Relaxed structures from a DFT study of these cases:
- aniline adsorbed on Si(100)-(2×1), with one OH and one H on each dimer, and every OH on the same side of the row
- the reaction aniline → NHPh* + H* (by N-H scission, opening one of the surface's Si-Si bonds) on Si(100)-(2×1), with one OH and one H on each dimer, and every OH on the same side of the row
- the reaction OH* + aniline → NHPh* + H2O on Si(100)-(2×1), with one OH and one H on each dimer, and every OH on the same side of the row
- the reaction Si-H* + aniline → Si-NHPh* + H2 on Si(100)-(2×1), with one OH and one H on each dimer, and every OH on the same side of the row

They can include metastable forms and reference structures, such as a clean host or a free molecule. Learned potentials proposed many of the starting structures, and made any amorphous part.

A slab (C6H29NO3Si56), relaxed in r2SCAN+rVV10 with the first 32 atoms held:
95
Lattice="10.8715 0 0 0 10.8715 0 0 0 32.5" pbc="T T F"
H 0.806 0.806 6.006
H 6.239 0.804 6
H 1.912 1.912 6.006
H 7.35 1.914 6
H 3.524 3.524 6.006
H 8.957 3.522 6
H 4.63 4.63 6.006
H 10.068 4.632 6
H 0.804 6.239 6
H 6.242 6.242 6.006
H 7.348 7.348 6.006
H 1.914 7.35 6
H 3.522 8.957 6
H 8.959 8.959 6.006
H 4.632 10.068 6
H 10.066 10.066 6.006
Si 0 0 6.928
Si 5.436 0 6.928
Si 2.718 2.718 6.928
Si 8.154 2.718 6.928
Si 0 5.436 6.928
Si 5.436 5.436 6.928
Si 2.718 8.154 6.928
Si 8.154 8.154 6.928
Si 4.077 1.359 8.287
Si 9.513 1.359 8.287
Si 1.359 4.077 8.287
Si 6.795 4.077 8.287
Si 4.077 6.795 8.287
Si 9.513 6.795 8.287
Si 1.359 9.513 8.287
Si 6.795 9.513 8.287
Si 8.132 0.025 9.644
Si 5.457 2.705 9.645
Si 10.846 2.741 9.644
Si 8.173 5.411 9.643
Si 2.696 5.459 9.646
Si 0.029 8.132 9.641
Si 5.413 8.174 9.644
Si 2.737 10.845 9.642
Si 1.351 1.352 10.917
Si 4.081 4.088 10.932
Si 6.788 6.786 10.922
Si 9.522 9.516 10.913
Si 6.798 1.371 11.077
Si 9.507 4.076 11.084
Si 1.362 6.796 11.085
Si 4.072 9.505 11.079
Si 2.728 2.698 12.223
Si 8.18 8.131 12.212
Si 5.434 5.446 12.272
Si 0.001 10.866 12.252
Si 5.441 0 12.453
Si 8.15 2.724 12.495
Si 0.001 5.431 12.475
Si 2.727 8.141 12.494
Si 9.579 1.287 13.744
Si 4.01 1.412 13.712
Si 1.432 3.982 13.694
Si 9.439 6.853 13.732
Si 6.881 9.43 13.653
Si 1.293 9.573 13.73
Si 6.72 4.156 13.756
Si 4.15 6.729 13.781
Si 2.227 0.49 14.937
Si 0.515 2.2 14.947
Si 4.919 3.199 14.941
Si 10.364 8.654 14.934
Si 8.629 10.347 14.926
Si 3.191 4.899 14.958
Si 7.635 5.965 14.965
Si 5.943 7.714 14.958
H 2.599 0.132 16.34
H 5.284 2.785 16.329
H 10.724 8.288 16.341
H 8.026 5.598 16.361
O 5.519 8.304 16.444
O 8.024 10.67 16.447
O 0.027 2.596 16.492
N 2.513 5.261 16.537
H 1.537 5.529 16.505
H 6.092 8.999 16.789
H 8.558 0.365 17.012
H 0.704 3.011 17.038
H 5.077 4.915 17.223
C 3.18 5.853 17.62
C 4.529 5.588 17.87
H 1.446 6.932 18.293
C 2.492 6.712 18.483
C 5.168 6.171 18.955
H 6.216 5.955 19.126
C 3.139 7.288 19.565
C 4.482 7.022 19.81
H 2.589 7.955 20.219
H 4.985 7.474 20.656

A slab (C6H29NO4Si56), relaxed in r2SCAN+rVV10 with the first 32 atoms held:
96
Lattice="10.8715 0 0 0 10.8715 0 0 0 32.5" pbc="T T F"
H 0.806 0.806 6.006
H 6.239 0.804 6
H 1.912 1.912 6.006
H 7.35 1.914 6
H 3.524 3.524 6.006
H 8.957 3.522 6
H 4.63 4.63 6.006
H 10.068 4.632 6
H 0.804 6.239 6
H 6.242 6.242 6.006
H 7.348 7.348 6.006
H 1.914 7.35 6
H 3.522 8.957 6
H 8.959 8.959 6.006
H 4.632 10.068 6
H 10.066 10.066 6.006
Si 0 0 6.928
Si 5.436 0 6.928
Si 2.718 2.718 6.928
Si 8.154 2.718 6.928
Si 0 5.436 6.928
Si 5.436 5.436 6.928
Si 2.718 8.154 6.928
Si 8.154 8.154 6.928
Si 4.077 1.359 8.287
Si 9.513 1.359 8.287
Si 1.359 4.077 8.287
Si 6.795 4.077 8.287
Si 4.077 6.795 8.287
Si 9.513 6.795 8.287
Si 1.359 9.513 8.287
Si 6.795 9.513 8.287
Si 8.126 0.024 9.641
Si 5.453 2.695 9.646
Si 10.857 2.739 9.647
Si 8.179 5.414 9.641
Si 2.695 5.455 9.644
Si 0.02 8.13 9.642
Si 5.415 8.177 9.643
Si 2.74 10.857 9.646
Si 1.372 1.371 10.939
Si 4.067 4.069 10.93
Si 6.8 6.796 10.917
Si 9.504 9.511 10.914
Si 6.789 1.357 11.08
Si 9.518 4.078 11.075
Si 1.355 6.789 11.076
Si 4.081 9.52 11.074
Si 5.449 5.421 12.224
Si 8.158 8.148 12.247
Si 0.004 10.86 12.223
Si 2.728 2.722 12.292
Si 8.159 2.714 12.462
Si 0.004 5.427 12.484
Si 2.718 8.157 12.454
Si 5.438 10.868 12.489
Si 9.581 1.277 13.699
Si 6.734 4.135 13.713
Si 4.146 6.72 13.678
Si 9.451 6.859 13.726
Si 6.865 9.436 13.738
Si 1.288 9.573 13.702
Si 4.022 1.411 13.773
Si 1.416 4.015 13.777
Si 2.196 0.483 14.932
Si 3.243 4.949 14.934
Si 7.655 5.93 14.924
Si 5.925 7.621 14.924
Si 10.378 8.653 14.931
Si 8.668 10.365 14.943
Si 0.485 2.177 14.95
Si 4.958 3.219 14.955
H 2.464 0.081 16.34
H 8.001 5.57 16.335
H 10.753 8.294 16.333
O 10.81 2.448 16.505
O 2.9 5.423 16.5
O 5.377 7.951 16.472
O 8.198 10.772 16.488
N 5.43 2.885 16.613
H 3.33 6.241 16.77
H 5.785 0.298 16.904
H 8.695 0.619 16.894
H 5.995 8.437 17.027
H 5.677 3.738 17.105
H 0.627 2.633 17.153
C 4.651 2.029 17.441
C 4.952 0.669 17.492
C 3.595 2.528 18.211
H 3.356 3.584 18.154
H 4.442 9.636 18.338
C 4.213 10.695 18.311
C 2.87 1.676 19.037
C 3.174 0.321 19.088
H 2.066 2.075 19.646
H 2.604 10.528 19.727

A slab (C6H29NO4Si56), relaxed in r2SCAN+rVV10 with the first 32 atoms held:
96
Lattice="10.8715 0 0 0 10.8715 0 0 0 32.5" pbc="T T F"
H 0.806 0.806 6.006
H 6.239 0.804 6
H 1.912 1.912 6.006
H 7.35 1.914 6
H 3.524 3.524 6.006
H 8.957 3.522 6
H 4.63 4.63 6.006
H 10.068 4.632 6
H 0.804 6.239 6
H 6.242 6.242 6.006
H 7.348 7.348 6.006
H 1.914 7.35 6
H 3.522 8.957 6
H 8.959 8.959 6.006
H 4.632 10.068 6
H 10.066 10.066 6.006
Si 0 0 6.928
Si 5.436 0 6.928
Si 2.718 2.718 6.928
Si 8.154 2.718 6.928
Si 0 5.436 6.928
Si 5.436 5.436 6.928
Si 2.718 8.154 6.928
Si 8.154 8.154 6.928
Si 4.077 1.359 8.287
Si 9.513 1.359 8.287
Si 1.359 4.077 8.287
Si 6.795 4.077 8.287
Si 4.077 6.795 8.287
Si 9.513 6.795 8.287
Si 1.359 9.513 8.287
Si 6.795 9.513 8.287
Si 8.128 0.024 9.641
Si 5.452 2.695 9.645
Si 10.85 2.744 9.642
Si 8.18 5.421 9.646
Si 2.693 5.456 9.644
Si 0.019 8.125 9.644
Si 5.416 8.175 9.643
Si 2.746 10.854 9.642
Si 1.369 1.371 10.915
Si 4.066 4.071 10.925
Si 6.8 6.803 10.929
Si 9.499 9.503 10.914
Si 6.793 1.359 11.078
Si 9.523 4.089 11.081
Si 1.351 6.782 11.083
Si 4.082 9.512 11.077
Si 5.45 5.417 12.226
Si 0.023 10.846 12.195
Si 2.707 2.727 12.268
Si 8.15 8.161 12.27
Si 8.161 2.726 12.458
Si 0.004 5.43 12.512
Si 2.72 8.141 12.456
Si 5.44 10.869 12.481
Si 9.608 1.278 13.646
Si 4.011 1.427 13.718
Si 6.738 4.146 13.727
Si 4.161 6.715 13.683
Si 1.289 9.564 13.695
Si 1.429 4.005 13.799
Si 9.436 6.869 13.752
Si 6.861 9.461 13.773
Si 2.234 0.458 14.916
Si 0.499 2.141 14.942
Si 10.372 8.672 14.942
Si 8.687 10.415 14.935
Si 4.964 3.204 14.952
Si 3.257 4.953 14.964
Si 7.636 5.945 14.963
Si 5.912 7.647 14.962
H 2.57 0.016 16.301
H 10.759 8.325 16.343
H 8.001 5.568 16.361
O 8.293 0.118 16.454
H 6.504 2.314 16.483
O 10.751 2.359 16.482
N 5.553 2.665 16.52
O 2.833 5.451 16.497
O 5.407 7.965 16.521
H 5.154 8.873 16.719
H 8.962 0.716 16.813
H 3.407 6.129 16.872
H 0.526 2.594 17.155
C 4.759 1.905 17.39
H 6.167 0.286 17.534
H 3.209 3.39 17.531
C 5.194 0.654 17.848
C 3.521 2.394 17.826
C 2.735 1.633 18.683
C 4.397 10.778 18.705
H 1.794 2.034 19.044
C 3.156 0.381 19.118
H 4.753 9.816 19.061
H 2.539 10.667 19.787
